Relaxed point defects in CuZn2GaSe4 (I-42m)

Each is one defect in a periodic cell, named by the atoms that it adds and removes. Nearby atoms may have rearranged, and its site needn't be the most stable one. Unless it was free, the lattice is the bulk crystal's, which may come from another functional.

Se in place of one Ga atom (Cu6Ga5Se25Zn12, charge +1), relaxed in r2SCAN:
48
Lattice="2.8197 -8.459 -5.5986 2.8197 8.459 -5.5986 8.459 -2.8197 5.5986" pbc="T T T"
Zn 5.668 -2.847 -8.427
Se 7.174 1.537 -7.055
Se 7.041 -4.229 -6.957
Se 4.115 -1.531 -7.029
Se 9.875 -1.426 -6.985
Se 4.223 4.232 -6.964
Ga 5.63 -5.655 -5.596
Cu 8.502 -2.855 -5.616
Cu 14.091 -2.823 -5.595
Se 5.636 0.005 -5.573
Ga 11.267 -0.015 -5.587
Se 7.07 -7.058 -4.251
Se 9.874 -4.257 -4.235
Se 4.223 -4.225 -4.238
Se 12.695 -1.421 -4.219
Se 9.866 1.41 -4.222
Se 7.062 4.237 -4.232
Se 4.223 7.06 -4.221
Se 7.177 -1.568 -4.146
Se 4.096 1.543 -4.15
Zn 5.683 -8.478 -2.831
Zn 8.458 -5.66 -2.812
Zn 2.788 -5.606 -2.825
Zn 5.606 -2.86 -2.762
Zn 11.247 -2.809 -2.83
Zn 2.779 -0.021 -2.763
Zn 8.495 0.002 -2.777
Zn 11.275 2.813 -2.789
Zn 5.668 2.861 -2.775
Se 9.851 -7.073 -1.374
Se 7.072 -4.237 -1.38
Se 4.235 -1.404 -1.373
Se 9.885 -1.419 -1.359
Se 1.385 1.405 -1.363
Se 7.043 1.397 -1.394
Se 9.88 4.236 -1.375
Cu 11.229 -5.674 -0.003
Cu 5.674 -5.611 -0.003
Ga 2.819 -2.809 0.004
Ga 8.46 -2.817 0.013
Cu 5.651 -0.002 -0.019
Cu 11.237 0.034 -0.003
Ga 8.468 2.814 -0.029
Se 9.867 -4.24 1.381
Se 7.046 -1.4 1.363
Se 9.85 1.411 1.381
Zn 5.659 -2.821 2.786
Zn 8.449 -0.013 2.803

Cu in place of one Se atom (Cu7Ga6Se23Zn12, charge -1), relaxed in r2SCAN:
48
Lattice="2.8197 -8.459 -5.5986 2.8197 8.459 -5.5986 8.459 -2.8197 5.5986" pbc="T T T"
Zn 5.586 -2.727 -8.384
Se 9.699 -1.232 -7.09
Se 4.385 4.024 -7.061
Se 7.081 -4.145 -7.019
Se 4.329 -1.289 -6.9
Cu 7.207 1.546 -6.748
Ga 5.676 -5.562 -5.697
Cu 8.498 -2.735 -5.635
Cu 2.877 2.833 -5.601
Ga 5.578 5.566 -5.64
Ga 5.888 0.235 -5.424
Cu 8.649 2.955 -5.267
Se 7.096 -7.019 -4.378
Se 4.215 -4.195 -4.347
Se 12.647 -1.425 -4.271
Se 4.199 7.037 -4.29
Se 9.871 -4.188 -4.243
Se 9.867 1.292 -4.156
Se 6.993 4.215 -4.182
Se 7.044 -1.545 -4.109
Se 4.113 1.381 -4.104
Zn 5.258 -7.992 -3.058
Zn 3.29 -6.066 -3.059
Zn 8.45 -5.654 -2.871
Zn 5.577 -2.907 -2.779
Zn 11.329 -2.85 -2.753
Zn 5.566 2.768 -2.779
Zn 8.43 -0.143 -2.741
Zn 2.741 -0.038 -2.743
Zn 11.336 2.673 -2.744
Zn 8.349 5.697 -2.747
Se 9.861 -7.023 -1.403
Se 7.005 -4.328 -1.36
Se 4.198 -1.465 -1.363
Se 1.356 1.434 -1.368
Se 7.061 1.392 -1.39
Se 9.85 4.198 -1.432
Se 9.883 -1.467 -1.292
Ga 8.422 -8.485 -0.078
Cu 11.291 -5.554 -0.087
Cu 5.664 -0.056 -0.061
Ga 8.43 -2.881 0.036
Ga 8.452 2.827 -0.002
Cu 11.216 5.619 -0.03
Se 9.84 -4.3 1.4
Se 7.015 -1.436 1.384
Se 9.89 1.428 1.355
Zn 8.452 0.017 2.763

Cu in place of one Se atom (Cu7Ga6Se23Zn12, charge -2, atomic moments summing to 0.6 μB), relaxed in r2SCAN:
48
Lattice="2.8197 -8.459 -5.5986 2.8197 8.459 -5.5986 8.459 -2.8197 5.5986" pbc="T T T"
Zn 5.588 -2.725 -8.395
Se 9.668 -1.224 -7.096
Se 7.073 -4.151 -7.02
Se 4.425 4.012 -7.048
Se 4.271 -1.345 -6.915
Cu 7.248 1.59 -6.74
Ga 5.668 -5.564 -5.686
Ga 11.193 -0.019 -5.667
Cu 8.486 -2.731 -5.63
Cu 2.899 2.85 -5.592
Ga 5.6 5.548 -5.613
Ga 5.866 0.239 -5.529
Cu 8.597 2.905 -5.299
Se 7.094 -7.023 -4.382
Se 4.206 -4.203 -4.333
Se 12.635 -1.421 -4.298
Se 4.211 7.042 -4.29
Se 9.859 -4.192 -4.245
Se 7.037 -1.521 -4.114
Se 9.883 1.34 -4.125
Se 4.124 1.38 -4.107
Se 7.029 4.218 -4.146
Zn 3.297 -6.121 -3.053
Zn 5.229 -7.957 -3.043
Zn 8.421 -5.644 -2.858
Zn 5.607 -2.925 -2.777
Zn 11.335 -2.841 -2.772
Zn 8.45 -0.122 -2.76
Zn 5.574 2.771 -2.785
Zn 2.764 -0.045 -2.743
Zn 11.368 2.667 -2.705
Zn 8.346 5.721 -2.729
Se 9.833 -7.032 -1.409
Se 4.214 -1.478 -1.36
Se 1.359 1.431 -1.374
Se 7.062 1.39 -1.386
Se 9.848 4.2 -1.425
Se 6.996 -4.344 -1.326
Se 9.931 -1.42 -1.323
Cu 11.247 -5.58 -0.077
Cu 5.672 -0.066 -0.058
Ga 8.461 -2.867 -0.014
Ga 8.45 2.829 -0.001
Cu 11.221 5.616 -0.032
Se 9.84 -4.294 1.419
Se 7.024 -1.443 1.386
Se 9.884 1.423 1.356
Zn 8.435 0.014 2.766

Cu in place of one Zn atom (Cu7Ga6Se24Zn11, charge -1), relaxed in r2SCAN:
48
Lattice="2.8197 -8.459 -5.5986 2.8197 8.459 -5.5986 8.459 -2.8197 5.5986" pbc="T T T"
Zn 5.636 -2.805 -8.398
Zn 8.433 0.027 -8.363
Se 7.059 -4.227 -6.981
Se 4.22 -1.404 -6.978
Se 9.863 -1.414 -6.983
Se 7.029 1.439 -6.987
Se 4.251 4.192 -7.003
Ga 5.62 -5.603 -5.578
Cu 2.835 -2.826 -5.595
Cu 8.463 -2.819 -5.603
Cu 14.083 -2.808 -5.596
Ga 5.678 0.011 -5.627
Ga 11.295 -0.044 -5.568
Cu 2.834 2.84 -5.609
Cu 8.46 2.793 -5.612
Ga 5.592 5.614 -5.617
Se 7.044 -7.055 -4.231
Se 4.196 -4.251 -4.209
Se 9.862 -4.23 -4.218
Se 7.06 -1.42 -4.219
Se 12.728 -1.392 -4.204
Se 4.237 1.408 -4.237
Se 9.88 1.412 -4.224
Se 7.055 4.223 -4.24
Se 4.227 7.064 -4.222
Zn 8.449 -5.655 -2.799
Cu 2.821 -5.641 -2.804
Zn 5.608 -2.843 -2.834
Zn 11.304 -2.787 -2.831
Zn 2.832 0.002 -2.804
Zn 8.474 -0.003 -2.81
Zn 5.646 2.818 -2.81
Zn 11.302 2.792 -2.766
Zn 8.446 5.633 -2.806
Se 9.864 -7.055 -1.361
Se 7.039 -4.232 -1.381
Se 4.227 -1.421 -1.366
Se 9.878 -1.406 -1.365
Se 1.417 1.404 -1.373
Se 7.051 1.402 -1.378
Se 9.868 4.232 -1.375
Ga 8.462 -2.826 -0.005
Cu 5.633 0 -0.004
Ga 8.458 2.826 0.002
Se 9.874 -4.236 1.376
Se 7.048 -1.409 1.373
Se 9.869 1.405 1.378
Zn 8.459 -0.005 2.816

Cu in place of one Ga atom (Cu7Ga5Se24Zn12, charge -2), relaxed in r2SCAN:
48
Lattice="2.8197 -8.459 -5.5986 2.8197 8.459 -5.5986 8.459 -2.8197 5.5986" pbc="T T T"
Zn 5.558 -2.788 -8.368
Se 7.041 -4.204 -6.968
Se 4.237 -1.396 -6.964
Se 9.844 -1.411 -6.992
Se 7.044 1.398 -6.954
Se 4.239 4.215 -6.98
Ga 5.636 -5.61 -5.597
Cu 8.434 -2.795 -5.57
Cu 14.086 -2.825 -5.581
Cu 5.643 -0.005 -5.608
Ga 11.258 -0.023 -5.589
Cu 2.863 2.802 -5.562
Cu 8.446 2.792 -5.621
Se 7.068 -7.053 -4.253
Se 4.229 -4.199 -4.23
Se 9.857 -4.231 -4.244
Se 7.045 -1.398 -4.239
Se 12.686 -1.407 -4.21
Se 4.246 1.389 -4.238
Se 9.86 1.4 -4.209
Se 7.048 4.212 -4.221
Se 4.225 7.039 -4.215
Zn 5.59 -8.383 -2.783
Zn 2.908 -5.674 -2.777
Zn 8.455 -5.636 -2.806
Zn 11.311 -2.889 -2.768
Zn 5.718 -2.785 -2.834
Zn 8.438 -0.095 -2.821
Zn 2.862 0.073 -2.825
Zn 5.551 2.787 -2.825
Zn 11.286 2.808 -2.794
Zn 8.44 5.633 -2.8
Se 9.854 -7.062 -1.366
Se 7.053 -4.245 -1.357
Se 4.229 -1.421 -1.382
Se 9.908 -1.413 -1.355
Se 1.392 1.408 -1.354
Se 7.05 1.404 -1.41
Se 9.86 4.22 -1.361
Cu 11.29 -5.617 -0.05
Ga 2.819 -2.818 0.001
Ga 8.491 -2.832 -0.013
Cu 5.653 -0.007 -0.035
Ga 8.433 2.789 0.006
Se 9.887 -4.235 1.39
Se 7.049 -1.421 1.367
Se 9.866 1.388 1.359
Zn 8.459 -0.005 2.805

Cu in place of one Ga atom (Cu7Ga5Se24Zn12, charge -1, atomic moments summing to 0.9 μB), relaxed in r2SCAN:
48
Lattice="2.8197 -8.459 -5.5986 2.8197 8.459 -5.5986 8.459 -2.8197 5.5986" pbc="T T T"
Cu 5.631 -0.001 -11.182
Zn 5.574 -2.789 -8.381
Se 7.041 -4.204 -6.969
Se 4.224 -1.41 -6.97
Se 9.841 -1.404 -6.993
Se 7.053 1.403 -6.954
Se 4.24 4.204 -6.979
Ga 5.636 -5.618 -5.597
Cu 8.425 -2.776 -5.563
Cu 5.634 -0.003 -5.617
Ga 11.267 -0.016 -5.6
Cu 2.869 2.786 -5.556
Ga 5.634 5.633 -5.592
Se 7.065 -7.054 -4.252
Se 4.223 -4.207 -4.231
Se 9.85 -4.228 -4.248
Se 7.022 -1.382 -4.218
Se 12.687 -1.408 -4.217
Se 4.256 1.374 -4.211
Se 9.869 1.408 -4.219
Se 7.056 4.212 -4.225
Se 4.222 7.042 -4.22
Zn 5.592 -8.391 -2.798
Zn 2.896 -5.679 -2.787
Zn 8.452 -5.642 -2.808
Zn 11.311 -2.881 -2.787
Zn 5.68 -2.798 -2.815
Zn 8.451 -0.054 -2.819
Zn 2.847 0.041 -2.8
Zn 5.586 2.806 -2.815
Zn 11.288 2.808 -2.794
Zn 8.442 5.634 -2.802
Se 9.861 -7.057 -1.372
Se 7.053 -4.239 -1.369
Se 4.227 -1.423 -1.366
Se 9.903 -1.416 -1.365
Se 1.397 1.407 -1.359
Se 7.046 1.401 -1.398
Se 9.869 4.228 -1.367
Cu 5.637 -5.662 -0.025
Cu 11.287 -5.621 -0.038
Ga 8.481 -2.83 -0.008
Cu 5.65 -0.009 -0.023
Ga 8.448 2.798 -0.016
Se 9.884 -4.237 1.387
Se 7.047 -1.421 1.369
Se 9.873 1.381 1.361
Zn 8.456 -0.013 2.806

Zn in place of one Se atom (Cu6Ga6Se23Zn13, charge +2), loosely relaxed in r2SCAN:
48
Lattice="2.8197 -8.459 -5.5986 2.8197 8.459 -5.5986 8.459 -2.8197 5.5986" pbc="T T T"
Zn 5.638 -2.86 -8.404
Se 7.057 -4.234 -6.972
Se 4.234 -1.423 -6.987
Se 9.838 -1.443 -6.964
Se 4.198 4.201 -6.979
Zn 7.232 1.609 -6.835
Ga 5.636 -5.662 -5.652
Cu 2.824 -2.829 -5.592
Cu 8.446 -2.843 -5.588
Ga 5.57 -0.064 -5.531
Se 7.066 -7.021 -4.227
Se 4.269 -4.224 -4.239
Se 9.869 -4.218 -4.231
Se 7.065 -1.418 -4.234
Se 12.688 -1.449 -4.233
Se 9.846 1.35 -4.233
Se 4.207 1.421 -4.231
Se 7.002 4.199 -4.246
Se 4.202 7.042 -4.24
Zn 5.821 -8.626 -2.993
Zn 2.665 -5.469 -2.994
Zn 8.515 -5.643 -2.806
Zn 5.62 -2.785 -2.789
Zn 11.249 -2.825 -2.779
Zn 2.792 -0.02 -2.807
Zn 8.428 -0.024 -2.756
Zn 5.623 2.784 -2.774
Zn 11.237 2.828 -2.816
Zn 8.461 5.599 -2.817
Se 9.886 -7.056 -1.371
Se 7.064 -4.218 -1.434
Se 4.227 -1.391 -1.37
Se 9.864 -1.416 -1.357
Se 1.394 1.39 -1.391
Se 7.032 1.398 -1.361
Se 9.86 4.222 -1.364
Ga 8.472 -8.476 -0.035
Ga 2.809 -2.817 -0.046
Ga 8.455 -2.812 0.018
Cu 5.635 0 0.007
Cu 11.254 -0.008 0.01
Ga 8.452 2.809 0.01
Cu 5.881 -5.415 0.199
Se 9.862 -4.253 1.366
Se 7.023 -1.418 1.378
Se 9.866 1.394 1.371
Zn 8.459 -0.015 2.786
Cu 8.457 -2.821 5.577

Zn in place of one Se atom (Cu6Ga6Se23Zn13, charge -2), loosely relaxed in r2SCAN:
48
Lattice="2.8197 -8.459 -5.5986 2.8197 8.459 -5.5986 8.459 -2.8197 5.5986" pbc="T T T"
Zn 5.581 -2.741 -8.418
Se 9.643 -1.208 -7.108
Se 7.059 -4.153 -7.031
Se 4.136 -1.457 -6.954
Se 4.491 3.977 -7.028
Zn 7.323 1.561 -6.609
Ga 5.669 -5.557 -5.669
Ga 11.145 0.001 -5.651
Ga 5.622 0.181 -5.678
Cu 8.444 -2.704 -5.638
Cu 2.9 2.864 -5.607
Ga 5.646 5.517 -5.581
Se 7.108 -7 -4.359
Se 4.221 -4.246 -4.255
Se 9.83 -4.184 -4.286
Se 12.584 -1.44 -4.32
Se 4.218 7.016 -4.3
Se 6.982 -1.442 -4.191
Se 4.101 1.392 -4.101
Se 9.917 1.407 -4.096
Se 7.103 4.205 -4.132
Zn 5.262 -7.984 -3.063
Zn 3.314 -6.292 -3.107
Zn 8.447 -5.618 -2.841
Zn 5.64 -2.863 -2.783
Zn 11.279 -2.846 -2.799
Zn 8.428 -0.079 -2.818
Zn 5.593 2.781 -2.801
Zn 2.769 -0.039 -2.709
Zn 11.426 2.648 -2.651
Zn 8.36 5.728 -2.713
Se 9.813 -7.053 -1.395
Se 9.922 -1.38 -1.354
Se 1.358 1.439 -1.351
Se 7.051 1.39 -1.388
Se 9.863 4.194 -1.416
Se 7.096 -4.226 -1.332
Se 4.222 -1.468 -1.336
Cu 11.216 -5.679 0.006
Ga 8.517 -2.816 0.016
Cu 5.674 -0.055 -0.036
Ga 8.443 2.834 -0.015
Cu 11.223 5.611 -0.022
Cu 5.859 -5.515 0.206
Se 9.87 1.419 1.34
Se 9.859 -4.282 1.445
Se 7.041 -1.43 1.398
Zn 8.441 0.023 2.78

Zn in place of one Se atom (Cu6Ga6Se23Zn13, charge -4), relaxed in r2SCAN:
48
Lattice="2.8197 -8.459 -5.5986 2.8197 8.459 -5.5986 8.459 -2.8197 5.5986" pbc="T T T"
Cu 5.652 0.052 -11.104
Se 6.961 -0.685 -9.247
Zn 5.68 -2.547 -8.381
Zn 6.736 1.236 -7.387
Se 9.851 -1.556 -7.164
Se 7.065 -4.21 -7.094
Se 4.073 4.272 -7.086
Se 4.041 -1.476 -6.912
Cu 8.413 -2.805 -5.653
Ga 11.164 -0.167 -5.692
Ga 5.722 0.047 -5.669
Ga 5.651 -5.571 -5.649
Cu 2.865 2.837 -5.589
Ga 5.157 5.44 -4.973
Se 7.203 -6.985 -4.424
Se 7.3 3.839 -4.386
Se 4.21 -4.154 -4.335
Se 9.92 -4.175 -4.295
Se 12.635 -1.325 -4.277
Se 9.785 1.301 -4.327
Se 4.155 1.347 -4.159
Se 7.008 -1.551 -4.139
Zn 8.495 -5.575 -2.911
Zn 11.129 2.741 -2.868
Zn 5.713 2.764 -2.908
Zn 8.446 5.396 -2.934
Zn 2.784 -5.516 -2.752
Zn 11.366 -2.79 -2.809
Zn 8.453 -0.104 -2.847
Zn 5.525 -2.829 -2.707
Zn 2.868 -0.099 -2.704
Zn 6.119 -7.817 -2.339
Se 9.76 -7.118 -1.448
Se 7.069 -4.284 -1.411
Se 9.899 -1.41 -1.359
Se 7.093 1.348 -1.384
Se 1.393 1.415 -1.385
Se 9.92 4.245 -1.316
Se 4.078 -1.573 -1.238
Cu 5.732 -6.149 -0.575
Cu 5.63 -0.145 -0.143
Cu 11.084 -5.704 -0.034
Ga 8.47 -2.852 -0.047
Ga 8.491 2.792 -0.019
Se 9.799 -4.255 1.403
Se 7.043 -1.461 1.351
Se 9.924 1.464 1.408
Zn 8.465 0.001 2.763

Zn in place of one Se atom (Cu6Ga6Se23Zn13, charge +1, atomic moments summing to 0.6 μB), relaxed in r2SCAN:
48
Lattice="2.8197 -8.459 -5.5986 2.8197 8.459 -5.5986 8.459 -2.8197 5.5986" pbc="T T T"
Zn 5.618 -2.809 -8.38
Se 7.058 -4.212 -6.979
Se 4.234 -1.401 -6.951
Se 9.815 -1.412 -7.001
Se 4.228 4.168 -6.982
Zn 7.201 1.529 -6.894
Ga 5.646 -5.641 -5.654
Cu 8.449 -2.819 -5.588
Ga 5.66 0.06 -5.565
Ga 5.618 5.631 -5.619
Se 7.119 -7.015 -4.299
Se 4.265 -4.198 -4.27
Se 9.875 -4.207 -4.238
Se 7.042 -1.449 -4.208
Se 12.689 -1.433 -4.22
Se 9.833 1.333 -4.237
Se 4.152 1.396 -4.185
Se 6.999 4.177 -4.24
Se 4.223 7.059 -4.22
Zn 5.763 -8.454 -2.956
Zn 2.782 -5.528 -2.962
Zn 8.504 -5.639 -2.821
Zn 5.624 -2.804 -2.784
Zn 11.276 -2.842 -2.766
Zn 8.418 -0.073 -2.771
Zn 2.775 -0.025 -2.781
Zn 5.573 2.77 -2.784
Zn 11.241 2.787 -2.809
Zn 8.453 5.598 -2.816
Se 9.876 -7.053 -1.375
Se 7.071 -4.227 -1.417
Se 4.211 -1.42 -1.364
Se 1.379 1.398 -1.37
Se 7.042 1.4 -1.39
Se 9.864 4.211 -1.365
Se 9.872 -1.423 -1.349
Ga 8.465 -8.487 -0.042
Cu 11.271 -5.63 -0.009
Ga 8.463 -2.821 0.021
Cu 5.661 -0.028 -0.04
Cu 11.265 -0.007 0.019
Ga 8.445 2.801 0.009
Cu 11.269 5.629 0.002
Cu 5.848 -5.456 0.17
Se 9.849 -4.268 1.384
Se 7.027 -1.421 1.378
Se 9.876 1.409 1.376
Zn 8.462 -0.008 2.789

Zn in place of one Se atom (Cu6Ga6Se23Zn13, charge -1, atomic moments summing to 0.6 μB), relaxed in r2SCAN:
48
Lattice="2.8197 -8.459 -5.5986 2.8197 8.459 -5.5986 8.459 -2.8197 5.5986" pbc="T T T"
Zn 5.585 -2.742 -8.403
Se 9.665 -1.209 -7.099
Se 4.432 4.008 -7.051
Se 7.079 -4.143 -7.031
Se 4.214 -1.386 -6.927
Zn 7.234 1.536 -6.633
Ga 5.685 -5.556 -5.696
Ga 11.201 -0.008 -5.665
Cu 8.476 -2.719 -5.639
Cu 2.891 2.858 -5.609
Ga 5.604 5.544 -5.62
Ga 5.696 0.126 -5.521
Se 7.105 -6.998 -4.359
Se 4.23 -4.225 -4.3
Se 9.855 -4.182 -4.267
Se 12.61 -1.439 -4.289
Se 4.202 7.024 -4.296
Se 7.043 4.212 -4.167
Se 7.011 -1.499 -4.141
Se 4.108 1.382 -4.109
Se 9.893 1.354 -4.134
Zn 3.334 -6.204 -3.154
Zn 5.285 -8.016 -3.082
Zn 8.466 -5.627 -2.851
Zn 5.608 -2.892 -2.758
Zn 11.284 -2.839 -2.77
Zn 8.433 -0.099 -2.778
Zn 5.583 2.774 -2.793
Zn 2.756 -0.038 -2.719
Zn 11.372 2.679 -2.697
Zn 8.355 5.716 -2.743
Se 9.841 -7.043 -1.397
Se 1.362 1.44 -1.356
Se 7.053 1.393 -1.389
Se 9.849 4.207 -1.423
Se 7.08 -4.258 -1.346
Se 4.21 -1.462 -1.344
Se 9.897 -1.414 -1.316
Cu 11.239 -5.628 -0.029
Ga 8.479 -2.835 0.041
Cu 5.668 -0.051 -0.043
Ga 8.45 2.83 -0.009
Cu 11.221 5.621 -0.023
Cu 5.846 -5.505 0.241
Se 9.883 1.425 1.348
Se 9.853 -4.285 1.427
Se 7.029 -1.421 1.394
Zn 8.456 0.022 2.773

Zn in place of one Se atom (Cu6Ga6Se23Zn13, charge -3, atomic moments summing to 0.6 μB), relaxed in r2SCAN:
48
Lattice="2.8197 -8.459 -5.5986 2.8197 8.459 -5.5986 8.459 -2.8197 5.5986" pbc="T T T"
Cu 5.639 0.012 -11.118
Se 6.919 -0.691 -9.224
Zn 5.635 -2.558 -8.372
Zn 6.734 1.14 -7.332
Se 9.867 -1.512 -7.155
Se 7.062 -4.193 -7.103
Se 4.17 4.18 -7.045
Se 4.005 -1.502 -6.88
Ga 5.675 -5.595 -5.673
Cu 8.418 -2.781 -5.672
Ga 11.18 -0.143 -5.673
Ga 5.582 0.055 -5.63
Cu 2.828 2.82 -5.597
Ga 5.288 5.596 -5.091
Se 7.218 -6.988 -4.416
Se 7.257 3.881 -4.402
Se 4.248 -4.185 -4.316
Se 9.912 -4.161 -4.311
Se 12.633 -1.368 -4.265
Se 9.789 1.324 -4.327
Se 6.99 -1.5 -4.196
Se 4.11 1.369 -4.124
Zn 8.513 -5.564 -2.909
Zn 2.816 -5.548 -2.871
Zn 8.429 -0.085 -2.859
Zn 5.706 2.777 -2.904
Zn 8.455 5.406 -2.934
Zn 11.332 -2.817 -2.787
Zn 11.197 2.679 -2.826
Zn 5.58 -2.817 -2.73
Zn 2.826 -0.1 -2.697
Zn 6.142 -7.758 -2.349
Se 9.772 -7.116 -1.442
Se 7.076 -4.28 -1.411
Se 9.872 -1.413 -1.374
Se 1.381 1.405 -1.365
Se 7.081 1.362 -1.389
Se 4.121 -1.551 -1.28
Se 9.937 4.212 -1.342
Cu 5.664 -6.114 -0.528
Cu 5.653 -0.143 -0.136
Cu 11.084 -5.748 0.013
Ga 8.47 -2.859 -0.031
Ga 8.487 2.797 -0.025
Se 9.801 -4.276 1.418
Se 7.05 -1.462 1.356
Se 9.917 1.467 1.403
Zn 8.474 -0.003 2.766

Zn in place of one Ga atom (Cu6Ga5Se24Zn13, charge -1), relaxed in r2SCAN:
48
Lattice="2.8197 -8.459 -5.5986 2.8197 8.459 -5.5986 8.459 -2.8197 5.5986" pbc="T T T"
Zn 5.612 -2.808 -8.388
Se 7.047 -4.218 -6.966
Se 4.215 -1.428 -6.993
Se 9.855 -1.414 -6.986
Se 7.063 1.417 -6.971
Se 4.237 4.211 -6.978
Ga 5.637 -5.626 -5.597
Cu 8.452 -2.814 -5.595
Cu 14.088 -2.823 -5.59
Zn 5.634 -0.01 -5.591
Ga 11.267 -0.012 -5.597
Cu 2.832 2.815 -5.59
Cu 8.457 2.813 -5.604
Ga 5.638 5.636 -5.597
Se 7.064 -7.054 -4.243
Se 4.225 -4.21 -4.232
Se 9.861 -4.236 -4.238
Se 7.068 -1.432 -4.213
Se 12.687 -1.41 -4.217
Se 4.213 1.421 -4.212
Se 9.864 1.406 -4.218
Se 7.048 4.215 -4.22
Se 4.231 7.051 -4.223
Zn 5.621 -8.418 -2.789
Zn 2.869 -5.66 -2.792
Zn 8.455 -5.638 -2.803
Zn 11.289 -2.858 -2.789
Zn 5.67 -2.804 -2.812
Zn 2.836 0.03 -2.81
Zn 8.451 -0.046 -2.816
Zn 5.594 2.801 -2.805
Zn 11.287 2.804 -2.793
Zn 8.448 5.634 -2.803
Se 9.863 -7.059 -1.371
Se 7.05 -4.237 -1.366
Se 4.228 -1.414 -1.371
Se 9.891 -1.41 -1.369
Se 1.398 1.402 -1.361
Se 7.051 1.403 -1.395
Se 9.867 4.223 -1.37
Cu 11.274 -5.629 -0.023
Ga 8.474 -2.821 -0.01
Cu 5.649 -0.002 -0.019
Ga 8.448 2.802 0.002
Se 9.874 -4.235 1.382
Se 7.047 -1.416 1.37
Se 9.87 1.397 1.368
Zn 8.463 -0.008 2.803

Ga in place of one Se atom (Cu6Ga7Se23Zn12, charge +1), relaxed in r2SCAN:
48
Lattice="2.8197 -8.459 -5.5986 2.8197 8.459 -5.5986 8.459 -2.8197 5.5986" pbc="T T T"
Zn 5.596 -2.786 -8.373
Se 7.043 -4.203 -6.99
Se 9.776 -1.418 -7.043
Se 4.198 4.134 -6.99
Se 4.236 -1.384 -6.924
Ga 7.212 1.423 -6.891
Ga 5.64 -5.655 -5.683
Cu 8.448 -2.812 -5.595
Ga 5.587 5.61 -5.624
Ga 5.635 0.152 -5.52
Se 7.157 -7.021 -4.381
Se 4.261 -4.208 -4.292
Se 9.866 -4.206 -4.254
Se 9.809 1.291 -4.267
Se 6.968 4.124 -4.271
Se 7.006 -1.461 -4.218
Se 12.652 -1.452 -4.233
Se 4.223 7.057 -4.22
Se 4.077 1.377 -4.124
Zn 5.756 -8.356 -2.992
Zn 2.721 -5.493 -3.039
Zn 8.478 -5.642 -2.858
Zn 11.266 -2.876 -2.751
Zn 5.62 -2.822 -2.794
Zn 8.394 -0.117 -2.784
Zn 5.539 2.745 -2.769
Zn 11.213 2.763 -2.837
Zn 8.413 5.566 -2.841
Zn 2.718 -0.063 -2.749
Se 9.856 -7.058 -1.403
Se 7.066 -4.244 -1.424
Se 4.189 -1.459 -1.371
Se 1.335 1.39 -1.365
Se 7.048 1.385 -1.409
Se 9.846 4.196 -1.386
Se 9.863 -1.436 -1.348
Ga 8.444 -8.514 -0.095
Cu 5.68 -0.076 -0.086
Cu 11.265 -5.644 -0.041
Ga 8.458 -2.846 0.017
Cu 11.246 -0.018 0.032
Ga 8.432 2.792 0
Cu 11.242 5.597 0.007
Cu 5.824 -5.502 0.134
Se 9.835 -4.305 1.375
Se 7.01 -1.454 1.368
Se 9.865 1.417 1.378
Zn 8.443 -0.018 2.765

Ga in place of one Se atom (Cu6Ga7Se23Zn12, charge +3), relaxed in r2SCAN:
48
Lattice="2.8197 -8.459 -5.5986 2.8197 8.459 -5.5986 8.459 -2.8197 5.5986" pbc="T T T"
Zn 5.663 -2.876 -8.415
Se 7.062 -4.246 -6.985
Se 9.82 -1.45 -6.969
Se 4.213 -1.435 -7.035
Se 4.187 4.18 -6.982
Ga 7.431 1.776 -6.773
Ga 5.633 -5.66 -5.664
Cu 8.444 -2.877 -5.6
Cu 2.834 -2.825 -5.592
Ga 5.368 -0.27 -5.349
Se 12.674 -1.457 -4.266
Se 4.192 7.026 -4.274
Se 7.068 -6.99 -4.217
Se 4.298 -4.204 -4.237
Se 9.866 -4.225 -4.236
Se 7.09 -1.438 -4.229
Se 9.848 1.335 -4.231
Se 4.185 1.436 -4.233
Se 6.986 4.2 -4.243
Zn 2.535 -5.336 -3.16
Zn 5.932 -8.745 -3.138
Zn 8.538 -5.644 -2.792
Zn 5.631 -2.78 -2.752
Zn 11.222 -2.806 -2.803
Zn 2.777 -0.009 -2.781
Zn 5.635 2.763 -2.756
Zn 11.244 2.836 -2.814
Zn 8.47 5.597 -2.808
Zn 8.414 -0.004 -2.731
Se 9.897 -7.057 -1.367
Se 7.096 -4.201 -1.419
Se 4.229 -1.382 -1.363
Se 9.853 -1.419 -1.367
Se 1.385 1.398 -1.383
Se 9.858 4.21 -1.368
Se 7.02 1.39 -1.339
Ga 8.468 -8.484 -0.068
Ga 2.796 -2.822 -0.076
Cu 5.618 0.001 0.039
Cu 11.216 -0.013 -0.002
Ga 8.454 2.803 0.013
Ga 8.475 -2.792 0.055
Cu 5.946 -5.349 0.271
Se 9.879 -4.253 1.376
Se 7.019 -1.413 1.393
Se 9.87 1.396 1.373
Zn 8.463 -0.009 2.786
Cu 8.453 -2.826 5.556
